Relaxed structures: amorphous B38Zn29Al24Zr9 oxide

A learned potential made each cell by melting and quenching, and DFT then relaxed it at 0 K.

A cell of the glass, with its volume free (Al10B16O59Zn12Zr4), relaxed in r2SCAN+rVV10:
101
Lattice="10.5211 0 0 0 10.5211 0 0 0 10.5211" pbc="T T T"
O 5.206 9.477 0.01
O 2.655 0.243 0.061
O 4.823 3.945 0.169
Zn 6.554 8.096 0.342
O 6.121 1.208 0.406
O 3.865 6.994 0.418
Zn 1.136 1.187 0.632
Al 9.225 9.555 1.002
B 4.071 3.625 1.252
O 2.836 4.227 1.306
Zn 7.309 5.109 1.33
B 9.958 5.5 1.33
Zn 1.01 7.619 1.372
O 9.51 4.069 1.566
O 8.902 6.334 1.723
O 6.321 6.779 1.699
B 3.706 7.486 1.684
O 2.792 8.534 1.706
O 0.727 5.789 1.947
O 8.023 10.293 1.994
O 10.451 8.944 2.095
O 4.555 2.751 2.174
O 1.26 1.083 2.589
B 9.71 3.286 2.639
Al 1.751 4.523 2.648
Zn 2.443 10.107 2.734
B 5.677 6.89 2.892
O 4.311 7.138 2.866
B 3.805 2.024 3.045
O 0.497 3.261 3.122
O 7 4.342 3.15
O 8.695 2.566 3.204
O 4.035 0.746 3.314
B 7.373 3.106 3.451
Zn 8.385 6.762 3.538
B 1.288 2.025 3.643
O 2.7 2.731 3.619
Zr 7.721 0.312 3.804
Zn 10.179 8.948 3.989
O 6.622 2.144 4.072
O 6.36 6.784 4.075
O 2.191 5.276 4.161
O 5.978 9.778 4.207
O 9.74 0.292 4.404
O 8.316 8.616 4.452
O 2.807 9.56 4.629
O 9.722 6.032 4.721
O 1.142 7.911 4.75
Al 4.423 10.338 4.88
O 0.989 1.718 4.989
Al 0.905 6.167 4.961
Zn 3.228 3.913 5.12
B 2.239 8.541 5.327
B 10.457 0.921 5.416
Zn 6.31 5.252 5.35
Zr 6.795 8.662 5.816
O 7.374 0.427 6.049
O 4.411 1.189 6.01
Zn 6.145 2.142 6.002
O 4.943 3.97 6.071
O 7.924 4.403 6.09
O 4.81 9.153 6.329
O 2.661 8.097 6.527
O 0.959 5.535 6.613
Zn 9.352 5.717 6.64
O 6.402 6.826 6.63
O 10.125 0.724 6.71
O 2.824 4.165 7.031
B 3.762 8.744 7.24
Al 8.548 0.232 7.349
B 8 3.767 7.301
B 4.273 3.988 7.441
B 1.884 5.049 7.477
O 8.024 9.037 7.531
Al 4.176 0.947 7.72
O 7.006 2.892 7.664
O 3.234 9.969 8.002
O 9.076 4.091 8.094
Al 5.51 6.658 8.117
O 4.346 2.718 8.193
O 9.65 6.937 8.162
O 4.735 5.08 8.275
O 4.203 7.847 8.316
O 5.553 0.619 8.798
O 1.849 5.443 8.795
Al 8.268 7.825 8.789
O 8.521 1.053 8.916
Al 0.467 6.535 9.217
O 6.793 6.941 9.245
Zr 6.095 2.688 9.559
B 9.563 1.205 9.76
Al 9.273 3.914 9.853
Zn 3.527 5.346 9.937
O 1.318 7.873 9.949
Zr 3.126 8.995 9.93
O 10.212 2.409 10.046
B 5.637 0.205 10.149
O 7.559 3.878 10.333
O 10.121 5.433 10.344
O 8.435 8.551 10.364
O 10.103 0.173 10.497

A cell of the glass, with its volume free (Al10B16O59Zn12Zr4), relaxed in r2SCAN+rVV10:
101
Lattice="10.4578 0 0 0 10.4578 0 0 0 10.4578" pbc="T T T"
B 7.802 2.34 0.01
Al 5.158 1.762 0.118
O 9.958 5.887 0.131
Zr 0.398 2.617 0.224
Zn 6.252 8.131 0.152
O 8.079 0.986 0.275
O 9.768 8.203 0.413
O 4.078 3.121 0.586
Zn 8.164 5.01 0.619
Al 2.783 8.677 0.606
O 2.018 4.105 0.689
B 3.474 6.154 0.713
O 2.335 6.97 0.868
B 10.117 6.993 0.945
O 4.433 8.635 1.121
O 1.601 9.878 1.123
O 2.24 1.747 1.181
O 5.703 0.708 1.416
B 2.855 3.044 1.478
Al 7.519 0.202 1.776
O 0.053 1.284 1.81
O 3.96 5.675 1.849
B 1.437 0.739 1.899
O 10.435 3.975 2.016
O 0.136 6.935 2.222
O 6.751 9.077 2.196
Zn 5.376 4.445 2.296
O 7.227 5.085 2.251
Zn 0.265 8.918 2.309
Al 5.082 9.757 2.267
Zr 1.612 5.421 2.362
O 2.846 3.515 2.817
O 9.114 9.899 2.804
O 7.734 1.559 2.975
O 1.633 0.501 3.291
Al 9.511 1.106 3.367
O 5.667 2.847 3.363
B 10.323 3.863 3.36
B 7.099 5.859 3.416
O 2.185 8.665 3.474
O 4.004 10.309 3.536
B 6.481 1.801 3.672
Zn 7.973 8.516 3.737
B 2.575 10.027 3.836
O 8.055 6.674 3.884
O 9.858 2.765 4.013
O 5.846 5.661 4.017
O 2.297 6.388 4.01
O 0.43 4.865 4.073
B 2.871 7.622 4.098
Zn 3.963 3.114 4.361
O 6.134 0.853 4.569
O 4.042 7.783 4.724
Al 4.545 0.443 5.284
O 9.565 0.855 5.33
Al 4.95 6.419 5.339
O 2.622 10.221 5.287
O 7.98 9.48 5.435
Zn 1.724 5.138 5.512
O 3.781 4.739 5.586
O 3.868 1.955 5.819
Al 9.983 2.582 5.785
B 8.595 0.097 5.981
O 6.328 7.388 6.032
O 1.034 3.265 6.362
O 1.724 8.384 6.443
B 2.172 9.679 6.433
O 7.399 5.284 6.531
B 7.381 6.645 6.504
O 8.729 3.339 6.665
O 4.998 9.994 6.776
B 4.024 4.838 6.971
B 8.444 4.577 7.119
Zn 2.586 2.246 7.207
O 4.502 6.112 7.163
O 1.318 6.164 7.176
O 8.259 7.443 7.189
O 8.19 0.366 7.273
B 1.102 7.515 7.344
Zr 6.852 9.118 7.294
O 2.361 0.027 7.551
O 3.772 3.921 7.926
Zn 0.539 4.461 7.971
O 9.203 5.17 8.114
O 0.338 8.06 8.339
Al 4.095 9.976 8.405
Zn 4.113 7.184 8.667
O 5.387 8.635 8.805
O 1.632 3.205 8.987
O 7.871 9.024 9.148
Zn 1.142 9.805 9.084
Zn 8.933 0.165 9.151
Zr 8.934 7.18 9.155
O 4.383 0.953 9.288
O 2.908 8.798 9.303
O 0.171 0.954 9.443
Al 3.168 4.014 9.639
O 3.787 5.721 9.897
O 7.276 6.554 10.125
O 6.561 2.79 10.272
O 8.868 3.219 10.414

A cell of the glass, with its volume free (Al10B16O57Zn12Zr3), relaxed in r2SCAN+rVV10:
98
Lattice="10.2699 0 0 0 10.2699 0 0 0 10.2699" pbc="T T T"
Zn 7.317 1.853 0.078
Zn 8.028 6.868 0.112
O 0.403 9.829 0.147
O 10.267 1.919 0.166
Zr 4.443 4.125 0.784
O 2.315 4.237 0.932
B 0.551 7.486 1.001
O 4.335 8.658 0.978
O 1.838 7.056 1.102
O 6.176 7.223 1.099
B 7.698 4.142 1.436
O 8.411 5.348 1.39
B 10.2 9.662 1.422
O 8.313 2.94 1.478
O 6.366 4.237 1.52
B 5.621 8.447 1.508
B 2.238 3.169 1.806
O 0.003 8.386 1.905
Al 9.868 2.198 1.986
O 3.53 2.623 1.984
O 9.775 0.401 2.234
O 6.243 9.332 2.268
O 1.176 2.726 2.461
O 4.405 5.461 2.585
B 9.021 5.892 2.597
Zn 2.95 6.812 2.58
O 10.249 5.419 2.838
Zn 6.347 5.954 2.847
O 8.282 6.829 3.203
Zn 4.262 1.841 3.59
O 6.117 1.35 3.84
O 9.231 2.189 3.803
O 2.139 5.313 3.752
Al 6.549 9.943 3.844
B 0.815 5 3.878
O 2.838 8.374 3.896
Al 9.649 0.435 4.102
Zn 7.25 2.823 4.056
O 7.04 4.722 4.2
B 1.415 8.548 4.221
O 0.943 9.811 4.232
Al 3.8 4.98 4.252
O 8.21 9.69 4.34
B 3.808 9.317 4.352
O 3.474 0.327 4.548
O 0.676 7.485 4.611
O 5.145 8.892 4.631
Zn 8.911 7.891 4.715
O 4.078 3.368 4.768
O 0.32 4.281 4.893
O 4.371 6.238 5.229
Al 9.744 2.883 5.518
O 10.171 1.106 5.82
Al 5.347 7.48 5.809
Zn 1.94 0.424 5.915
Al 7.44 5.084 5.886
O 7.063 7.034 5.863
O 7.981 3.141 5.986
Zn 4.239 2.778 6.486
Zn 0.88 7.498 6.634
O 2.364 8.817 6.639
O 9.568 8.634 6.694
O 8.966 5.603 6.819
O 6.164 4.701 7.045
Al 9.373 0.072 7.098
O 7.732 0.514 7.12
O 2.672 1.737 7.095
O 10.244 3.569 7.225
B 10.165 4.978 7.181
O 4.592 8.056 7.333
Al 7.321 2.161 7.351
O 0.967 5.797 7.549
Zn 8.122 7.479 7.457
B 3.201 8.251 7.541
O 5.578 2.134 7.723
B 6.096 5.008 8.342
O 10.265 0.911 8.419
B 3.007 1.653 8.433
O 2.796 7.705 8.735
O 8.103 2.805 8.8
B 5.091 2.703 8.948
O 3.624 2.895 8.876
Al 9.858 2.906 8.899
O 6.423 6.246 8.863
O 8.091 8.332 9.14
O 2.952 0.575 9.207
O 5.631 4.056 9.231
O 5.939 9.309 9.392
Zr 4.78 7.466 9.485
O 0.227 4.358 9.617
B 7.319 9.425 9.552
Zr 1.578 5.693 9.696
B 0.137 0.721 9.772
O 3.823 5.739 9.959
O 7.943 0.118 10.235
Zn 4.517 0.217 10.219
O 5.377 2.019 10.229
O 10.135 6.91 10.251

A cell of the glass, with its volume free (Al10B16O59Zn12Zr4), relaxed in r2SCAN+rVV10:
101
Lattice="10.3464 0 0 0 10.3464 0 0 0 10.3464" pbc="T T T"
O 9.15 2.304 0.004
O 6.568 5.47 0.108
Zn 6.49 8.774 0.08
O 2.764 1.43 0.35
Zr 0.981 2.482 0.252
B 3.671 8.797 0.318
O 6.066 2.737 0.441
O 0.288 4.539 0.5
Zr 8.751 5.445 0.737
Zn 1.356 7.396 0.732
O 4.237 7.607 0.928
B 2.286 0.382 1.065
O 4.195 4.673 1.164
O 8.332 7.305 1.209
Zn 7.079 1.272 1.276
O 2.899 9.54 1.306
Al 5.877 4.284 1.389
O 0.966 0.627 1.523
O 0.098 8.454 1.637
B 9.092 8.289 1.705
B 0.915 4.786 1.828
O 1.936 5.847 1.774
O 7.638 4.314 2.027
B 5.041 7.633 2.051
O 6.057 8.565 2.054
O 1.374 3.464 2.165
O 8.563 9.355 2.397
O 10.051 5.43 2.535
Al 3.528 5.567 2.552
Al 10.324 10.002 2.688
O 4.836 6.69 2.979
O 6.785 0.811 3.092
O 5.781 3.872 3.199
B 7.165 3.751 3.255
Al 6.941 9.37 3.359
O 9.673 1.135 3.529
Zn 2.245 2.977 3.838
B 9.965 5.73 3.908
O 3.312 4.692 4.019
O 7.937 3.109 4.085
O 0.659 9.196 4.113
O 9.344 6.83 4.406
Zn 4.967 0.708 4.477
Al 7.951 1.371 4.459
O 3.955 2.189 4.467
B 10.244 1.602 4.711
O 0.207 4.795 4.718
O 5.59 9.226 4.724
O 8.037 9.554 4.791
Al 4.6 3.774 4.867
O 1.155 1.948 5.046
B 1.566 9.412 5.149
O 2.903 9.409 5.055
O 6.635 1.176 5.729
O 9.293 1.642 5.711
O 6.089 4.193 5.783
Zr 9.448 8.387 5.762
O 4.408 6.867 5.945
B 0.704 5.089 5.974
Zn 6.164 6.055 5.953
Al 4.196 8.64 6.008
O 1.557 6.119 6.151
Al 6.812 9.729 6.203
O 0.806 9.475 6.331
O 3.575 4.08 6.511
Al 3.2 5.787 6.613
O 7.235 7.627 6.572
Zn 6.871 2.784 6.791
Zn 0.219 2.354 6.983
O 0.335 4.268 7.024
O 5.313 9.574 7.172
O 8.322 9.861 7.213
O 9.767 7.348 7.469
O 3.038 8.435 7.517
Zn 3.059 2.707 7.657
O 3.089 0.859 7.838
B 7.113 7.307 7.943
Zn 1.589 10.033 8.021
O 6.438 6.047 8.092
O 8.127 2.314 8.226
O 3.174 6.23 8.437
Al 4.578 0.195 8.45
O 0.437 1.357 8.638
B 2.968 7.603 8.554
O 5.451 1.726 8.664
B 10.077 7.748 8.72
Zn 0.449 5.044 8.756
Zr 8.925 0.288 8.883
O 5.5 4.05 8.875
O 7.478 7.992 9.003
O 10.311 9.068 9.073
O 2.05 3.64 9.191
O 8.664 4.409 9.238
B 6.226 5.219 9.16
B 8.626 3.041 9.283
B 5.668 2.764 9.469
O 0.007 6.728 9.652
O 2.582 8.168 9.77
Zn 3.331 4.906 9.879
O 4.649 9.519 9.894
O 7.565 0.059 10.298

A cell of the glass, with its volume free (Al10B16O60Zn13Zr4), relaxed in r2SCAN+rVV10:
103
Lattice="10.5899 0 0 0 10.5899 0 0 0 10.5899" pbc="T T T"
O 3.227 3.216 0.008
O 0.515 4.069 0.377
O 4.554 5.759 0.749
O 7.976 2.769 0.788
B 6.925 3.66 0.93
O 9.679 0.148 1.048
Zn 0.813 6.046 1.184
O 1.42 1.873 1.379
Zr 9.986 2.508 1.516
Zn 1.142 10.479 1.463
O 6.053 8.821 1.645
Zr 6.293 6.713 1.708
Zn 2.498 3.5 1.838
O 2.516 5.573 1.935
B 3.766 6.008 1.878
O 6.686 4.475 1.992
B 8.993 10.035 2.052
O 9.409 8.783 2.328
O 9.383 4.178 2.524
O 8.002 0.076 2.762
O 10.57 6.233 2.851
O 7.854 6.455 2.873
O 4.522 6.607 2.881
O 1.566 9.635 3.134
Al 6.458 9.864 3.054
Al 9.298 7.354 3.275
O 10.279 1.53 3.407
B 10.282 4.895 3.427
Al 7.774 4.613 3.487
O 0.892 4.115 3.605
O 3.124 3.431 3.669
O 5.48 0.583 3.81
B 2.332 8.758 3.923
O 7.656 2.895 4.031
O 3.667 9.055 4.094
O 6.659 8.673 4.292
Zn 0.817 0.304 4.412
B 1.957 3.727 4.413
Zn 4.801 3.861 4.405
Zn 4.969 7.684 4.497
O 6.315 5.061 4.56
O 9.323 5.099 4.601
O 1.761 7.758 4.625
Zr 8.849 1.679 4.843
B 6.074 1.261 4.898
O 9.305 7.497 5.036
Zn 4.036 0.024 5.187
Zn 8.197 9.15 5.373
O 7.186 0.707 5.487
O 5.268 2.223 5.473
B 9.409 6.169 5.64
O 9.879 10.31 5.642
O 1.92 3.55 5.732
O 2.26 0.619 5.754
Al 6.146 5.684 6.169
Al 1.378 7.186 6.195
O 4.405 4.894 6.339
O 0.072 6.011 6.348
O 5.52 7.293 6.349
O 9.614 2.683 6.482
O 8.214 5.95 6.558
Zn 0.509 4.156 6.809
B 2.037 1.07 7.031
O 4.794 9.982 7.005
Zn 5.247 3.23 7.18
O 2.654 6.387 7.195
Al 0.081 9.974 7.198
O 1.05 8.519 7.318
O 7.613 9.094 7.274
B 3.641 5.437 7.392
Al 5.875 8.646 7.362
O 6.674 4.643 7.543
B 8.013 4.914 7.463
O 0.846 0.895 7.678
B 9.001 2.796 7.716
O 3.006 1.527 7.908
O 8.939 4.165 8.125
Al 4.474 0.6 8.238
B 8.456 8.934 8.337
O 8.475 1.785 8.402
O 5.537 1.895 8.414
O 3.988 5.026 8.633
O 9.515 9.819 8.557
O 1.101 3.88 8.678
Zn 1.877 7.398 8.855
O 5.976 8.078 9.057
O 8.36 7.875 9.178
B 7.106 7.416 9.541
Zn 6.916 2.022 9.67
B 0.774 4.688 9.74
Al 9.077 0.565 9.76
Zr 1.667 2.086 9.793
O 0.842 6.063 9.814
O 4.243 10.301 9.755
O 7.404 0.129 10.093
O 10.302 1.813 10.058
O 2.874 8.346 10.136
B 3.003 9.668 10.054
Al 4.451 4.405 10.175
O 1.96 10.559 10.258
O 6.023 3.65 10.465
O 7.047 6.472 10.478
Zn 5.931 9.622 10.497

A cell of the glass, with its volume free (Al10B16O59Zn12Zr4), relaxed in r2SCAN+rVV10:
101
Lattice="10.5513 0 0 0 10.5513 0 0 0 10.5513" pbc="T T T"
O 6.93 1.8 0.003
Zn 4.309 3.097 0.08
Al 2.372 5.763 0.236
Zn 8.192 7.836 0.161
O 2.362 0.895 0.341
O 0.358 2.478 0.542
B 9.66 3.018 0.482
O 4.206 6.345 0.563
O 2.687 4.118 0.798
O 7.123 6.244 0.781
O 1.409 6.906 1.04
B 7.671 1.674 1.147
Al 1.692 8.567 1.328
O 0.329 9.889 1.316
Al 1.001 1.04 1.427
O 8.787 2.416 1.352
O 5.095 0.022 1.552
O 8.588 9.078 1.552
O 4.487 2.34 1.782
Al 6.683 9.587 1.829
O 7.368 0.784 2.131
B 9.846 9.196 2.054
Al 4.625 6.828 2.221
B 4.902 1.144 2.297
Zn 2.752 3.185 2.486
Al 7.302 5.895 2.5
O 5.885 8.039 2.463
O 8.443 4.648 2.777
O 2.626 8.887 2.769
O 1.612 1.701 2.913
O 5.602 5.492 2.97
O 10.302 8.531 3.133
O 3.489 6.841 3.573
O 5.174 1.164 3.675
O 7.743 7.1 3.739
O 9.603 0.509 3.764
B 2.891 8.083 3.797
O 7.042 9.469 3.821
B 6.585 8.082 3.868
B 8.676 4.082 3.962
Zr 7.717 0.823 4.248
O 3.539 3.954 4.181
O 8.049 2.928 4.374
Zn 0.794 1.589 4.623
O 1.237 4.342 4.627
Al 9.961 9.485 4.561
B 2.514 4.568 4.934
O 9.456 4.861 4.92
O 5.714 7.635 4.92
Zr 5.05 5.733 4.958
O 2.689 8.443 5.123
Zr 4.438 2.169 5.244
Al 8.465 6.373 5.343
O 0.912 10.084 5.281
O 6.947 5.387 5.491
B 0.168 4.195 5.629
O 9.293 8.057 5.582
B 1.968 9.416 5.739
O 10.41 2.802 5.755
O 2.584 1.806 5.883
O 6.583 1.402 5.95
O 2.979 5.372 5.956
O 8.693 10.217 5.978
Zn 7.314 3.582 6.191
O 5.207 3.788 6.232
B 8.673 8.96 6.445
O 0.516 4.846 6.908
O 4.632 0.995 6.962
B 5.994 0.792 7.055
O 2.376 9.66 7.086
O 8.72 6.18 7.165
Zn 9.887 2.343 7.534
Al 2.009 5.704 7.522
O 1.78 7.45 7.622
B 2.722 8.375 7.597
O 8.21 8.476 7.67
O 8.215 3.132 7.762
Zr 2.715 1.186 7.864
O 4.072 8.206 7.878
Zn 4.705 4.088 8.025
B 8.696 7.176 8.047
O 6.559 0.169 8.091
O 3.82 5.85 8.239
B 4.539 6.994 8.299
O 0.906 1.809 8.393
Zn 6.443 8.897 8.636
Zn 10.003 5.143 8.69
O 3.455 2.86 8.835
O 5.819 6.984 8.825
O 1.521 5.202 9.24
O 3.898 0.147 9.316
O 9.131 6.969 9.309
Zn 7.476 3.337 9.476
Zn 1.598 3.215 9.746
O 5.739 4.268 9.727
Zn 5.675 0.363 10.098
O 9.282 3.961 10.127
Al 5.764 5.937 10.296
B 2.991 10.371 10.334
O 2.67 9.088 10.531
O 6.646 9.173 10.549
